Relaxed structures from a DFT study of an adlayer of CH3CH(CH3)O on Al-terminated γ-TiAl(110)

They can include metastable forms and reference structures, such as a clean host or a free molecule. Learned potentials proposed many of the starting structures, and made any amorphous part.

A slab (Al48C12H28O4Ti36), relaxed in rev-vdW-DF2 with the first 48 atoms held:
128
Lattice="12.1905 0 0 -4.0635 11.2331 0 0 0 27.5" pbc="T T F"
Al 0 1.404 6
Al 4.064 1.404 6
Al 8.127 1.404 6
Al 0 4.212 6
Al 4.064 4.212 6
Al 8.127 4.212 6
Al 0 7.021 6
Al 4.064 7.021 6
Al 8.127 7.021 6
Al 0 9.829 6
Al 4.064 9.829 6
Al 8.127 9.829 6
Ti 2.032 0 7.404
Ti 6.095 0 7.404
Ti 10.159 0 7.404
Ti 2.032 2.808 7.404
Ti 6.095 2.808 7.404
Ti 10.159 2.808 7.404
Ti -2.032 5.617 7.404
Ti 2.032 5.617 7.404
Ti 6.095 5.617 7.404
Ti -2.032 8.425 7.404
Ti 2.032 8.425 7.404
Ti 6.095 8.425 7.404
Al 0 1.404 8.808
Al 4.064 1.404 8.808
Al 8.127 1.404 8.808
Al 0 4.212 8.808
Al 4.064 4.212 8.808
Al 8.127 4.212 8.808
Al 0 7.021 8.808
Al 4.064 7.021 8.808
Al 8.127 7.021 8.808
Al 0 9.829 8.808
Al 4.064 9.829 8.808
Al 8.127 9.829 8.808
Ti 2.032 0 10.212
Ti 6.095 0 10.212
Ti 10.159 0 10.212
Ti 2.032 2.808 10.212
Ti 6.095 2.808 10.212
Ti 10.159 2.808 10.212
Ti -2.032 5.617 10.212
Ti 2.032 5.617 10.212
Ti 6.095 5.617 10.212
Ti -2.032 8.425 10.212
Ti 2.032 8.425 10.212
Ti 6.095 8.425 10.212
Al 0.008 1.408 11.632
Al 4.066 1.409 11.623
Al 8.114 1.392 11.623
Al -0.014 4.199 11.625
Al 4.076 4.226 11.628
Al 8.127 4.212 11.623
Al -0.004 7.015 11.621
Al 4.055 7.016 11.632
Al 8.142 7.029 11.623
Al -0.003 9.83 11.618
Al 4.054 9.83 11.633
Al 8.141 9.83 11.631
Ti 10.217 0.006 12.979
Ti 2.084 2.809 12.986
Ti 6.09 2.8 13.048
Ti 10.099 2.793 12.973
Ti -2.024 5.615 13.046
Ti 1.973 5.606 12.984
Ti 6.154 5.626 12.981
Ti -1.992 8.431 12.979
Ti 6.054 8.428 12.969
Ti 1.989 11.228 12.978
Ti 2.01 0.003 13.068
Ti 2.047 8.43 13.053
Al 0 1.399 14.433
Al 4.067 1.393 14.374
Al 8.162 1.416 14.421
Al 0.039 4.235 14.425
Al 4.045 4.168 14.419
Al 8.128 4.21 14.365
Al -0.003 7.026 14.366
Al 8.08 7 14.412
Al 4.079 7.062 14.392
Al -0.001 9.827 14.36
Al 4.118 9.822 14.426
Al 8.087 9.836 14.44
O 4.149 5.63 15.63
O 7.968 0.003 15.71
O -0.177 2.833 15.711
O 8.296 8.397 15.702
H 10.074 2.92 16.44
H -2.008 8.127 16.518
H 1.979 11.131 16.473
C 11.101 2.862 16.854
C 9.152 8.315 16.883
C 3.011 11.21 16.867
H 10.985 0.703 17.027
H 6.995 2.14 16.994
H -2.733 10.459 16.981
H 6.241 4.837 17.085
H -0.915 5.015 17.075
C 4.267 5.732 17.081
H 3.177 9.062 17.116
H 8.738 6.202 17.167
H 2.184 6.309 17.278
H 4.652 6.75 17.282
H 4.91 3.686 17.379
H 2.492 4.566 17.473
C 7.223 1.276 17.639
C 11.264 1.575 17.641
C 5.269 4.708 17.584
C -3.079 9.636 17.627
C -0.811 4.102 17.685
C 2.885 5.571 17.695
C 8.688 7.145 17.735
C 3.331 9.982 17.703
H 8.249 1.384 18.026
H 0.118 1.456 17.973
H 8.088 9.857 17.968
H 4.377 10.01 18.049
H 0.207 4.072 18.103
H 7.649 7.299 18.067
H 6.524 1.293 18.49
H 10.616 1.587 18.532
H 10.66 4.167 18.516
H -2.419 9.595 18.507
H 9.332 7.04 18.623
H 2.668 9.937 18.582
H 5.408 4.813 18.672
H 2.93 5.699 18.788

A slab (Al48C15H35O5Ti36), relaxed in rev-vdW-DF2 with the first 48 atoms held:
139
Lattice="12.1905 0 0 -4.0635 11.2331 0 0 0 27.5" pbc="T T F"
Al 0 1.404 6
Al 4.064 1.404 6
Al 8.127 1.404 6
Al 0 4.212 6
Al 4.064 4.212 6
Al 8.127 4.212 6
Al 0 7.021 6
Al 4.064 7.021 6
Al 8.127 7.021 6
Al 0 9.829 6
Al 4.064 9.829 6
Al 8.127 9.829 6
Ti 2.032 0 7.404
Ti 6.095 0 7.404
Ti 10.159 0 7.404
Ti 2.032 2.808 7.404
Ti 6.095 2.808 7.404
Ti 10.159 2.808 7.404
Ti -2.032 5.617 7.404
Ti 2.032 5.617 7.404
Ti 6.095 5.617 7.404
Ti -2.032 8.425 7.404
Ti 2.032 8.425 7.404
Ti 6.095 8.425 7.404
Al 0 1.404 8.808
Al 4.064 1.404 8.808
Al 8.127 1.404 8.808
Al 0 4.212 8.808
Al 4.064 4.212 8.808
Al 8.127 4.212 8.808
Al 0 7.021 8.808
Al 4.064 7.021 8.808
Al 8.127 7.021 8.808
Al 0 9.829 8.808
Al 4.064 9.829 8.808
Al 8.127 9.829 8.808
Ti 2.032 0 10.212
Ti 6.095 0 10.212
Ti 10.159 0 10.212
Ti 2.032 2.808 10.212
Ti 6.095 2.808 10.212
Ti 10.159 2.808 10.212
Ti -2.032 5.617 10.212
Ti 2.032 5.617 10.212
Ti 6.095 5.617 10.212
Ti -2.032 8.425 10.212
Ti 2.032 8.425 10.212
Ti 6.095 8.425 10.212
Al 0.01 1.413 11.623
Al 4.065 1.405 11.628
Al 8.116 1.404 11.636
Al 0.003 4.209 11.621
Al 4.064 4.21 11.615
Al 8.127 4.215 11.626
Al 0.005 7.028 11.622
Al 4.064 7.028 11.619
Al 8.126 7.012 11.614
Al -0.007 9.82 11.625
Al 4.072 9.833 11.632
Al 8.122 9.831 11.622
Ti 6.086 5.616 12.932
Ti 2.019 0.001 13.045
Ti 10.204 0.009 12.982
Ti 2.072 2.812 12.985
Ti 10.111 2.818 12.975
Ti -1.954 5.626 12.984
Ti 1.978 5.606 12.982
Ti -2.091 8.419 12.979
Ti 2.091 8.425 12.971
Ti 1.979 11.227 12.987
Ti 6.103 2.828 13.073
Ti 6.082 8.415 13.062
Al -0.058 1.387 14.421
Al 4.065 1.406 14.37
Al 8.156 1.447 14.419
Al -0.022 4.206 14.438
Al 4.027 4.206 14.435
Al 8.115 4.222 14.437
Al -0.001 7.011 14.43
Al 4.027 7.02 14.443
Al 8.097 7.04 14.413
Al 4.042 9.798 14.407
Al 8.122 9.827 14.368
Al -0.02 9.851 14.396
O 8.106 0 15.66
O 0.149 2.751 15.734
O 8.271 5.658 15.736
O 0.073 8.458 15.712
O 4.152 5.611 15.753
H -1.985 5.58 16.473
H 1.769 0.753 16.627
H 1.964 3.237 16.598
H 6.031 5.331 16.583
H 1.849 8.973 16.641
C 1.01 2.771 16.914
C 5.01 5.559 16.935
C 9.178 5.691 16.878
H -2.841 7.856 16.908
C 0.845 8.604 16.938
H 1.509 6.538 16.96
H 5.408 7.694 16.954
C 4.044 11.182 17.115
H 6.074 0.692 17.217
H 9.008 3.565 17.246
H 6.166 10.746 17.205
H 9.832 1.245 17.322
H 4.531 3.475 17.316
H 0.035 10.589 17.293
C 1.28 1.359 17.405
H 7.318 1.95 17.387
H 3.761 10.147 17.386
C 9.512 0.234 17.626
H 0.087 4.617 17.577
C 5.005 6.916 17.622
C 9.056 7.032 17.581
C 0.988 7.254 17.616
H 0.341 0.863 17.7
C 7.06 0.912 17.651
C 4.517 4.443 17.843
C 8.862 4.514 17.785
C 0.154 9.631 17.823
H -0.005 6.852 17.871
H 3.981 7.197 17.917
H 8.021 7.204 17.917
C 0.339 3.625 17.976
H 7.819 4.563 18.137
H -0.847 9.275 18.112
H 3.488 4.645 18.181
H 1.943 1.392 18.285
H -0.588 3.142 18.321
H 5.63 6.885 18.529
H -2.474 7.059 18.462
H 1.566 7.353 18.549
H 9.543 0.17 18.726
H 6.995 0.839 18.748
H 5.165 4.356 18.73
H 9.527 4.515 18.661
H 0.743 9.813 18.736
H 1.006 3.76 18.843

A slab (Al48C15H35O5Ti36), relaxed in rev-vdW-DF2 with the first 48 atoms held:
139
Lattice="12.1905 0 0 -4.0635 11.2331 0 0 0 27.5" pbc="T T F"
Al 0 1.404 6
Al 4.064 1.404 6
Al 8.127 1.404 6
Al 0 4.212 6
Al 4.064 4.212 6
Al 8.127 4.212 6
Al 0 7.021 6
Al 4.064 7.021 6
Al 8.127 7.021 6
Al 0 9.829 6
Al 4.064 9.829 6
Al 8.127 9.829 6
Ti 2.032 0 7.404
Ti 6.095 0 7.404
Ti 10.159 0 7.404
Ti 2.032 2.808 7.404
Ti 6.095 2.808 7.404
Ti 10.159 2.808 7.404
Ti -2.032 5.617 7.404
Ti 2.032 5.617 7.404
Ti 6.095 5.617 7.404
Ti -2.032 8.425 7.404
Ti 2.032 8.425 7.404
Ti 6.095 8.425 7.404
Al 0 1.404 8.808
Al 4.064 1.404 8.808
Al 8.127 1.404 8.808
Al 0 4.212 8.808
Al 4.064 4.212 8.808
Al 8.127 4.212 8.808
Al 0 7.021 8.808
Al 4.064 7.021 8.808
Al 8.127 7.021 8.808
Al 0 9.829 8.808
Al 4.064 9.829 8.808
Al 8.127 9.829 8.808
Ti 2.032 0 10.212
Ti 6.095 0 10.212
Ti 10.159 0 10.212
Ti 2.032 2.808 10.212
Ti 6.095 2.808 10.212
Ti 10.159 2.808 10.212
Ti -2.032 5.617 10.212
Ti 2.032 5.617 10.212
Ti 6.095 5.617 10.212
Ti -2.032 8.425 10.212
Ti 2.032 8.425 10.212
Ti 6.095 8.425 10.212
Al -0.002 1.39 11.618
Al 4.06 1.39 11.617
Al 8.126 1.397 11.607
Al -0.003 4.227 11.619
Al 4.06 4.218 11.607
Al 8.125 4.229 11.617
Al 0.01 7.015 11.631
Al 4.064 7.009 11.618
Al 8.124 7.014 11.63
Al 0.009 9.834 11.629
Al 4.065 9.842 11.619
Al 8.124 9.833 11.631
Ti 2.018 2.809 12.914
Ti 6.083 2.81 12.909
Ti 10.143 2.804 12.913
Ti -2.017 8.423 12.925
Ti 6.088 0.002 13.045
Ti 2.032 5.614 13.046
Ti 2.091 8.427 12.97
Ti 6.059 8.425 12.986
Ti 6.104 5.618 13.052
Ti 10.152 5.618 13.068
Ti -2.033 11.232 13.065
Ti 6.108 11.231 13.053
Al 0.015 1.398 14.425
Al 4.077 1.401 14.427
Al 8.152 1.374 14.401
Al 0.022 4.228 14.421
Al 4.09 4.238 14.407
Al 8.131 4.208 14.431
Al -0.03 7.01 14.426
Al 4.067 7.025 14.361
Al 8.116 7.006 14.428
Al -0.034 9.845 14.422
Al 4.069 9.827 14.359
Al 8.125 9.838 14.433
O -0.131 2.816 15.721
O 3.946 2.842 15.713
O 7.994 2.762 15.711
O 0.221 8.434 15.71
O 8.259 8.417 15.717
H 2.186 8.443 16.37
H 6.101 2.564 16.53
H 10.138 2.836 16.502
H 2.039 2.942 16.524
H -2.006 8.355 16.49
C 1.172 8.448 16.82
C 7.136 2.672 16.894
C -1.019 2.823 16.886
C 3.079 2.902 16.892
C 9.151 8.39 16.878
H 3.253 5.062 17.05
H 1.132 6.297 17.031
H 1.138 10.606 16.982
H 7.462 0.53 17.085
H 3.033 0.748 17.122
H 11.139 0.666 17.093
H 6.923 4.82 17.107
H -0.951 4.979 17.087
H 9.046 6.238 17.073
H -3.005 10.544 17.069
C 0.983 9.722 17.62
C 7.529 1.443 17.699
C 3.279 1.643 17.715
C 11.405 1.556 17.686
C 7.265 3.954 17.695
C -0.763 4.081 17.696
C 3.394 4.166 17.675
C 8.866 7.137 17.683
C 0.983 7.194 17.65
C -3.237 9.659 17.682
H 0.269 1.476 17.991
H 8.312 4.121 17.994
H 4.433 4.155 18.037
H 7.82 7.125 18.028
H 7.913 9.737 18.037
H -0.031 9.769 18.049
H 8.558 1.532 18.077
H 4.323 1.559 18.058
H 0.276 4.113 18.059
H -0.028 7.16 18.085
H 1.714 9.764 18.443
H 2.724 4.25 18.545
H 1.719 7.168 18.47
H 6.851 1.324 18.559
H 10.784 1.557 18.596
H 2.625 1.657 18.601
H 6.654 3.896 18.609
H -1.436 4.114 18.568
H 9.528 7.088 18.563
H -2.567 9.666 18.557

A slab (Al48C15H35O5Ti36), relaxed in rev-vdW-DF2 with the first 48 atoms held:
139
Lattice="12.1905 0 0 -4.0635 11.2331 0 0 0 27.5" pbc="T T F"
Al 0 1.404 6
Al 4.064 1.404 6
Al 8.127 1.404 6
Al 0 4.212 6
Al 4.064 4.212 6
Al 8.127 4.212 6
Al 0 7.021 6
Al 4.064 7.021 6
Al 8.127 7.021 6
Al 0 9.829 6
Al 4.064 9.829 6
Al 8.127 9.829 6
Ti 2.032 0 7.404
Ti 6.095 0 7.404
Ti 10.159 0 7.404
Ti 2.032 2.808 7.404
Ti 6.095 2.808 7.404
Ti 10.159 2.808 7.404
Ti -2.032 5.617 7.404
Ti 2.032 5.617 7.404
Ti 6.095 5.617 7.404
Ti -2.032 8.425 7.404
Ti 2.032 8.425 7.404
Ti 6.095 8.425 7.404
Al 0 1.404 8.808
Al 4.064 1.404 8.808
Al 8.127 1.404 8.808
Al 0 4.212 8.808
Al 4.064 4.212 8.808
Al 8.127 4.212 8.808
Al 0 7.021 8.808
Al 4.064 7.021 8.808
Al 8.127 7.021 8.808
Al 0 9.829 8.808
Al 4.064 9.829 8.808
Al 8.127 9.829 8.808
Ti 2.032 0 10.212
Ti 6.095 0 10.212
Ti 10.159 0 10.212
Ti 2.032 2.808 10.212
Ti 6.095 2.808 10.212
Ti 10.159 2.808 10.212
Ti -2.032 5.617 10.212
Ti 2.032 5.617 10.212
Ti 6.095 5.617 10.212
Ti -2.032 8.425 10.212
Ti 2.032 8.425 10.212
Ti 6.095 8.425 10.212
Al 0.008 1.41 11.622
Al 4.062 1.403 11.626
Al 8.118 1.403 11.63
Al 0.003 4.213 11.621
Al 4.061 4.211 11.611
Al 8.128 4.217 11.624
Al 0.009 7.033 11.627
Al 4.066 7.029 11.62
Al 8.124 7.012 11.616
Al -0.005 9.814 11.628
Al 4.077 9.832 11.636
Al 8.119 9.83 11.623
Ti 6.083 5.616 12.931
Ti 10.202 0.009 12.983
Ti 2.064 2.807 12.976
Ti 10.113 2.82 12.969
Ti -1.952 5.633 12.987
Ti 1.978 5.615 12.983
Ti -2.097 8.418 12.986
Ti 2.113 8.429 12.991
Ti -2.041 11.227 13.046
Ti 1.98 11.223 12.981
Ti 6.095 2.825 13.063
Ti 6.077 8.414 13.068
Al -0.064 1.384 14.415
Al 4.062 1.402 14.366
Al 8.119 1.45 14.379
Al -0.017 4.208 14.438
Al 4.011 4.19 14.413
Al 8.114 4.218 14.431
Al 0.002 7.017 14.437
Al 8.093 7.038 14.42
Al 8.117 9.828 14.369
Al -0.023 9.853 14.398
Al 4.047 7.005 14.465
Al 4.041 9.82 14.453
O 8.225 0.069 15.678
O 0.138 2.748 15.728
O 8.276 5.65 15.734
O 0.112 8.471 15.716
O 4.161 5.551 15.751
H 6.025 5.099 16.54
H -1.977 5.523 16.457
H 1.978 3.123 16.596
H 1.925 8.981 16.581
H 1.615 0.664 16.68
H 9.556 1.069 16.898
C 0.991 2.735 16.913
C 5.03 5.398 16.917
C 9.194 5.667 16.87
H -2.758 7.825 16.882
C 0.926 8.631 16.915
C 8.739 0.329 17.017
H 1.562 6.559 16.954
H 5.587 7.485 16.967
H 6.03 9.873 16.973
H 4.405 3.344 17.261
H 8.962 3.548 17.256
H 0.208 10.653 17.268
C 1.151 1.317 17.435
H 7.189 1.815 17.361
H 0.205 4.659 17.529
C 5.141 6.73 17.632
C 9.12 7.017 17.563
C 1.071 7.293 17.613
C 5.239 10.289 17.616
H 0.171 0.894 17.713
H 4.443 9.536 17.728
C 4.47 4.3 17.807
C 8.851 4.506 17.788
C 0.278 9.688 17.797
C 7.614 0.926 17.852
H 0.083 6.907 17.909
H 8.096 7.224 17.911
H 6.806 0.189 17.979
C 0.375 3.658 17.95
H 4.147 7.08 17.952
H -0.74 9.377 18.082
H 3.464 4.569 18.167
H 7.814 4.587 18.151
H 1.794 1.319 18.33
H -0.592 3.255 18.289
H -2.398 7.029 18.436
H 5.779 6.636 18.525
H 1.682 7.401 18.524
H 5.663 10.491 18.612
H 5.125 4.146 18.68
H 9.525 4.495 18.658
H 0.87 9.84 18.713
H 7.986 1.219 18.847
H 1.039 3.758 18.823

A slab (Al48C15H35O5Ti36), relaxed in rev-vdW-DF2 with the first 48 atoms held:
139
Lattice="12.1905 0 0 -4.0635 11.2331 0 0 0 27.5" pbc="T T F"
Al 0 1.404 6
Al 4.064 1.404 6
Al 8.127 1.404 6
Al 0 4.212 6
Al 4.064 4.212 6
Al 8.127 4.212 6
Al 0 7.021 6
Al 4.064 7.021 6
Al 8.127 7.021 6
Al 0 9.829 6
Al 4.064 9.829 6
Al 8.127 9.829 6
Ti 2.032 0 7.404
Ti 6.095 0 7.404
Ti 10.159 0 7.404
Ti 2.032 2.808 7.404
Ti 6.095 2.808 7.404
Ti 10.159 2.808 7.404
Ti -2.032 5.617 7.404
Ti 2.032 5.617 7.404
Ti 6.095 5.617 7.404
Ti -2.032 8.425 7.404
Ti 2.032 8.425 7.404
Ti 6.095 8.425 7.404
Al 0 1.404 8.808
Al 4.064 1.404 8.808
Al 8.127 1.404 8.808
Al 0 4.212 8.808
Al 4.064 4.212 8.808
Al 8.127 4.212 8.808
Al 0 7.021 8.808
Al 4.064 7.021 8.808
Al 8.127 7.021 8.808
Al 0 9.829 8.808
Al 4.064 9.829 8.808
Al 8.127 9.829 8.808
Ti 2.032 0 10.212
Ti 6.095 0 10.212
Ti 10.159 0 10.212
Ti 2.032 2.808 10.212
Ti 6.095 2.808 10.212
Ti 10.159 2.808 10.212
Ti -2.032 5.617 10.212
Ti 2.032 5.617 10.212
Ti 6.095 5.617 10.212
Ti -2.032 8.425 10.212
Ti 2.032 8.425 10.212
Ti 6.095 8.425 10.212
Al 0 1.414 11.621
Al 4.054 1.41 11.63
Al 8.132 1.411 11.63
Al 0.004 4.204 11.607
Al 4.065 4.198 11.618
Al 8.13 4.196 11.617
Al 0 7.034 11.615
Al 4.065 7.034 11.618
Al 8.133 7.027 11.607
Al -0.01 9.825 11.629
Al 4.069 9.822 11.627
Al 8.128 9.819 11.621
Ti 6.085 0.002 12.925
Ti -2.019 5.617 12.91
Ti 2.041 5.611 12.913
Ti 6.109 5.618 12.912
Ti 1.982 0 12.975
Ti 10.193 -0.001 12.984
Ti 10.15 2.811 13.048
Ti 6.098 8.416 13.042
Ti 2.037 2.809 13.052
Ti 6.092 2.812 13.065
Ti -2.019 8.426 13.052
Ti 2.014 8.419 13.056
Al -0.007 1.399 14.362
Al 4.106 1.414 14.435
Al 8.107 1.434 14.428
Al -0.029 4.185 14.408
Al 4.048 4.206 14.43
Al 8.115 4.214 14.423
Al -0.014 7.022 14.433
Al 4.04 7.029 14.41
Al 8.11 7.046 14.41
Al 0.05 9.824 14.436
Al 4.041 9.786 14.39
Al 8.12 9.832 14.361
O 4.043 11.2 15.647
O 3.896 0.006 15.738
O 0.113 5.581 15.719
O 4.18 5.639 15.724
O 8.245 5.642 15.714
H -2.146 11.123 16.353
H 2.005 5.367 16.536
H 6.092 5.655 16.526
H -2.052 5.692 16.558
C -1.147 11.21 16.826
H 2.803 2.135 16.946
C 0.972 5.497 16.9
C 5.053 5.677 16.898
C 9.092 5.666 16.907
H 5.08 7.843 17.029
H 0.608 3.365 17.122
H 9.135 3.508 17.112
H 1.206 7.648 17.078
H 8.956 7.826 17.094
H -0.983 9.069 17.078
C 3.984 11.072 17.097
H 6.018 0.576 17.163
H 5.004 3.528 17.17
H 6.099 10.612 17.233
H 3.674 10.029 17.298
H 7.258 1.83 17.435
H 9.773 1.1 17.458
C 6.986 0.781 17.64
C 2.985 1.274 17.609
C 9.434 0.075 17.677
C 0.561 4.287 17.724
C 4.792 4.444 17.745
C 8.85 4.394 17.703
C 0.867 6.793 17.685
C 8.79 6.924 17.706
C 4.813 6.975 17.653
C -0.889 9.984 17.682
H 7.789 4.305 17.982
H -0.173 6.973 18
H 3.757 7.066 17.95
H 3.967 1.397 18.091
H -0.465 4.401 18.105
H 3.744 4.41 18.082
H 7.747 6.929 18.056
H 0.122 10.016 18.118
H 2.209 1.279 18.391
H -1.625 9.929 18.5
H 1.239 4.165 18.584
H 5.441 4.447 18.635
H 9.45 4.396 18.626
H 1.495 6.742 18.589
H 5.433 7.007 18.563
H 9.453 6.982 18.584
H 6.885 0.658 18.73
H 5.36 11.166 18.769

A slab (Al48C18H42O6Ti36), relaxed in rev-vdW-DF2 with the first 48 atoms held:
150
Lattice="12.1905 0 0 -4.0635 11.2331 0 0 0 27.5" pbc="T T F"
Al 0 1.404 6
Al 4.064 1.404 6
Al 8.127 1.404 6
Al 0 4.212 6
Al 4.064 4.212 6
Al 8.127 4.212 6
Al 0 7.021 6
Al 4.064 7.021 6
Al 8.127 7.021 6
Al 0 9.829 6
Al 4.064 9.829 6
Al 8.127 9.829 6
Ti 2.032 0 7.404
Ti 6.095 0 7.404
Ti 10.159 0 7.404
Ti 2.032 2.808 7.404
Ti 6.095 2.808 7.404
Ti 10.159 2.808 7.404
Ti -2.032 5.617 7.404
Ti 2.032 5.617 7.404
Ti 6.095 5.617 7.404
Ti -2.032 8.425 7.404
Ti 2.032 8.425 7.404
Ti 6.095 8.425 7.404
Al 0 1.404 8.808
Al 4.064 1.404 8.808
Al 8.127 1.404 8.808
Al 0 4.212 8.808
Al 4.064 4.212 8.808
Al 8.127 4.212 8.808
Al 0 7.021 8.808
Al 4.064 7.021 8.808
Al 8.127 7.021 8.808
Al 0 9.829 8.808
Al 4.064 9.829 8.808
Al 8.127 9.829 8.808
Ti 2.032 0 10.212
Ti 6.095 0 10.212
Ti 10.159 0 10.212
Ti 2.032 2.808 10.212
Ti 6.095 2.808 10.212
Ti 10.159 2.808 10.212
Ti -2.032 5.617 10.212
Ti 2.032 5.617 10.212
Ti 6.095 5.617 10.212
Ti -2.032 8.425 10.212
Ti 2.032 8.425 10.212
Ti 6.095 8.425 10.212
Al -0.003 1.389 11.617
Al 4.06 1.389 11.617
Al 8.123 1.389 11.617
Al -0.004 4.221 11.618
Al 4.06 4.221 11.618
Al 8.123 4.221 11.618
Al 0.004 7.005 11.617
Al 4.067 7.005 11.617
Al 8.131 7.005 11.617
Al 0.004 9.837 11.618
Al 4.067 9.837 11.618
Al 8.131 9.837 11.618
Ti 2.012 2.801 12.918
Ti 6.075 2.801 12.918
Ti 10.139 2.801 12.918
Ti -2.012 8.419 12.918
Ti 2.051 8.418 12.918
Ti 6.115 8.418 12.918
Ti 2.031 5.609 13.056
Ti 6.095 5.609 13.056
Ti 10.158 5.609 13.056
Ti -2.031 11.226 13.056
Ti 2.032 11.226 13.056
Ti 6.096 11.226 13.056
Al 0.016 1.385 14.42
Al 4.079 1.385 14.42
Al 8.143 1.385 14.42
Al 0.014 4.214 14.423
Al 4.078 4.214 14.423
Al 8.141 4.214 14.423
Al -0.017 7.002 14.42
Al 4.046 7.002 14.42
Al 8.11 7.002 14.42
Al -0.013 9.831 14.423
Al 4.051 9.832 14.422
Al 8.114 9.831 14.422
O -0.16 2.797 15.722
O 3.904 2.797 15.722
O 7.967 2.797 15.722
O 0.16 8.413 15.722
O 4.223 8.414 15.721
O 8.286 8.413 15.722
H 1.97 2.783 16.473
H 6.034 2.783 16.472
H 10.097 2.782 16.472
H -1.971 8.399 16.473
H 2.093 8.398 16.473
H 6.156 8.398 16.473
C 2.998 2.787 16.872
C 7.061 2.787 16.872
C 11.125 2.787 16.872
C -2.999 8.403 16.872
C 1.065 8.403 16.872
C 5.128 8.403 16.872
H 3.048 0.631 17.057
H 7.113 0.632 17.058
H 11.177 0.632 17.058
H -1.043 4.941 17.077
H 3.023 4.94 17.078
H 7.084 4.941 17.077
H 1.013 6.248 17.057
H 5.075 6.248 17.058
H 9.141 6.248 17.057
H -3.024 10.557 17.079
H 1.041 10.557 17.078
H 5.105 10.557 17.077
C 3.235 1.523 17.676
C 7.298 1.524 17.676
C 11.362 1.523 17.676
C -0.845 4.046 17.687
C 3.22 4.045 17.688
C 7.282 4.046 17.687
C 0.827 7.139 17.676
C 4.889 7.14 17.676
C 8.954 7.139 17.675
C -3.221 9.662 17.688
C 0.843 9.662 17.688
C 4.906 9.663 17.687
H 4.27 1.482 18.049
H -0.209 7.099 18.049
H 3.854 7.1 18.049
H 7.919 7.098 18.048
H 0.207 1.483 18.05
H 8.334 1.484 18.05
H 0.189 4.096 18.061
H 4.255 4.095 18.062
H 8.317 4.097 18.061
H -0.191 9.712 18.062
H 3.872 9.713 18.06
H 7.935 9.711 18.062
H 2.553 1.486 18.541
H 6.617 1.487 18.541
H 10.68 1.486 18.541
H -2.556 7.102 18.541
H 1.507 7.102 18.541
H 5.57 7.103 18.542
H 2.538 4.064 18.553
H 6.6 4.066 18.552
H 10.664 4.065 18.552
H -2.539 9.681 18.554
H 1.525 9.681 18.554
H 5.587 9.682 18.553
